Relaxed surfaces of ScGe2 (Cmcm)

Miller indices refer to the conventional cell with roughly a = 3.9 Å, b = 15.1 Å, c = 3.8 Å. A slab's termination, or an adsorbate's site, needn't be the most stable one. Unless it was free, the lattice is the bulk crystal's, which may come from another functional.

A (111) slab with H added as an adsorbate (12 Ge, 1 H and 6 Sc atoms), relaxed in RPBE with the first 11 atoms held:
19
Lattice="5.5167 0 0 -1.4097 7.6826 0 0 0 23.0316" pbc="T T F"
Ge 3.608 7.538 6.622
Ge 4.848 2.359 6.861
Sc 2.139 0.877 7.344
Ge 2.063 6.012 7.928
Sc -0.692 5.27 7.975
Ge 0.876 2.933 8.996
Ge 3.429 2.908 8.991
Sc 4.951 0.364 9.746
Ge 0.812 7.417 9.775
Sc 2.219 4.844 10.786
Ge -0.568 5.474 10.757
Ge 0.804 2.269 11.511
Ge 3.74 2.264 11.546
Sc 0.95 7.608 12.568
Ge 3.711 6.861 12.661
Sc -0.459 4.322 13.223
Ge 2.157 5.234 13.767
Ge 2.742 2.691 13.922
H 4.29 3.005 14.618

A (111) slab with H added as an adsorbate (12 Ge, 1 H and 6 Sc atoms), relaxed in RPBE with the first 11 atoms held:
19
Lattice="5.5167 0 0 -1.4097 7.6826 0 0 0 23.0316" pbc="T T F"
Ge 3.608 7.538 6.622
Ge 4.848 2.359 6.861
Sc 2.139 0.877 7.344
Ge 2.063 6.012 7.928
Sc -0.692 5.27 7.975
Ge 0.876 2.933 8.996
Ge 3.429 2.908 8.991
Sc 4.951 0.364 9.746
Ge 0.812 7.417 9.775
Sc 2.219 4.844 10.786
Ge -0.568 5.474 10.757
Ge 0.781 2.298 11.543
Ge 3.718 2.318 11.545
Sc 0.842 7.601 12.53
Ge 3.616 6.894 12.572
Sc -0.41 4.327 13.188
Ge 2.265 2.927 13.679
H 0.615 6.013 13.798
Ge 2.368 5.416 14.282

A (111) slab with H added as an adsorbate (12 Ge, 1 H and 6 Sc atoms), relaxed in RPBE with the first 11 atoms held:
19
Lattice="5.5167 0 0 -1.4097 7.6826 0 0 0 23.0316" pbc="T T F"
Ge 3.608 7.538 6.622
Ge 4.848 2.359 6.861
Sc 2.139 0.877 7.344
Ge 2.063 6.012 7.928
Sc -0.692 5.27 7.975
Ge 0.876 2.933 8.996
Ge 3.429 2.908 8.991
Sc 4.951 0.364 9.746
Ge 0.812 7.417 9.775
Sc 2.219 4.844 10.786
Ge -0.568 5.474 10.757
Ge 0.766 2.311 11.543
Ge 3.773 2.267 11.54
Ge 3.678 6.871 12.507
Sc 0.892 7.624 12.579
Sc -0.517 4.367 13.227
Ge 2.342 2.831 13.568
Ge 2.146 5.486 14.042
H 1.868 7.318 14.287

A (111) slab (12 Ge and 6 Sc atoms), relaxed in RPBE with the first 11 atoms held:
18
Lattice="5.5167 0 0 -1.4097 7.6826 0 0 0 23.0316" pbc="T T F"
Ge 3.608 7.538 6.622
Ge 4.848 2.359 6.861
Sc 2.139 0.877 7.344
Ge 2.063 6.012 7.928
Sc -0.692 5.27 7.975
Ge 0.876 2.933 8.996
Ge 3.429 2.908 8.991
Sc 4.951 0.364 9.746
Ge 0.812 7.417 9.775
Sc 2.219 4.844 10.786
Ge -0.568 5.474 10.757
Ge 0.781 2.28 11.538
Ge 3.744 2.308 11.539
Ge 3.709 6.884 12.608
Sc 0.945 7.632 12.556
Sc -0.48 4.333 13.189
Ge 2.331 2.863 13.666
Ge 2.157 5.366 13.907

A (131) slab with H added as an adsorbate (12 Ge, 1 H and 6 Sc atoms), relaxed in RPBE with the first 10 atoms held:
19
Lattice="5.5167 0 0 1.2876 8.6158 0 0 0 20.1019" pbc="T T F"
Ge 3.545 6.532 6.128
Ge 3.63 0.942 6.296
Sc 4.837 3.692 6.398
Ge 2.112 4.429 6.412
Ge 0.739 0.989 6.469
Sc 6.255 6.998 6.526
Sc 2.251 2.343 8.575
Ge 0.778 5.126 8.622
Ge 2.166 8.22 8.834
Ge 4.882 8.359 8.768
Ge 4.985 2.914 9.034
Sc 3.518 5.661 9.066
Sc 5.287 1.056 11.144
Ge 3.557 3.485 11.139
Ge 2.535 0.957 11.167
Ge 5.085 7.004 11.224
Sc 0.847 4.221 11.266
Ge 2.166 6.993 11.396
H 0.674 2.482 12.237

A (131) slab with H added as an adsorbate (12 Ge, 1 H and 6 Sc atoms), relaxed in RPBE with the first 10 atoms held:
19
Lattice="5.5167 0 0 1.2876 8.6158 0 0 0 20.1019" pbc="T T F"
Ge 3.545 6.532 6.128
Ge 3.63 0.942 6.296
Sc 4.837 3.692 6.398
Ge 2.112 4.429 6.412
Ge 0.739 0.989 6.469
Sc 6.255 6.998 6.526
Sc 2.251 2.343 8.575
Ge 0.778 5.126 8.622
Ge 2.166 8.22 8.834
Ge 4.882 8.359 8.768
Ge 5.003 2.807 8.931
Sc 3.496 5.658 9.028
Sc 5.143 1.012 11.063
Ge 3.825 3.601 11.159
Sc 1.088 4.239 11.206
Ge 1.935 6.98 11.347
Ge 4.402 7.769 11.507
Ge 2.291 1.683 11.675
H 1.629 5.783 12.533

A (131) slab with H added as an adsorbate (12 Ge, 1 H and 6 Sc atoms), relaxed in RPBE with the first 10 atoms held:
19
Lattice="5.5167 0 0 1.2876 8.6158 0 0 0 20.1019" pbc="T T F"
Ge 3.545 6.532 6.128
Ge 3.63 0.942 6.296
Sc 4.837 3.692 6.398
Ge 2.112 4.429 6.412
Ge 0.739 0.989 6.469
Sc 6.255 6.998 6.526
Sc 2.251 2.343 8.575
Ge 0.778 5.126 8.622
Ge 2.166 8.22 8.834
Ge 4.882 8.359 8.768
Ge 4.969 2.876 8.982
Sc 3.526 5.64 9.11
Sc 5.044 0.976 11.041
Ge 3.676 3.52 11.222
Sc 0.949 4.186 11.192
Ge 2.087 7.003 11.224
Ge 2.231 1.41 11.431
Ge 5.009 6.875 11.383
H 4.763 6.886 12.949

A (131) slab (12 Ge and 6 Sc atoms), relaxed in RPBE with the first 10 atoms held:
18
Lattice="5.5167 0 0 1.2876 8.6158 0 0 0 20.1019" pbc="T T F"
Ge 3.545 6.532 6.128
Ge 3.63 0.942 6.296
Sc 4.837 3.692 6.398
Ge 2.112 4.429 6.412
Ge 0.739 0.989 6.469
Sc 6.255 6.998 6.526
Sc 2.251 2.343 8.575
Ge 0.778 5.126 8.622
Ge 2.166 8.22 8.834
Ge 4.882 8.359 8.768
Ge 4.982 2.835 8.98
Sc 3.508 5.626 9.032
Sc 5.032 0.968 11.068
Ge 4.988 7.014 11.143
Ge 3.639 3.532 11.193
Sc 0.916 4.262 11.206
Ge 2.101 6.984 11.332
Ge 2.226 1.421 11.471
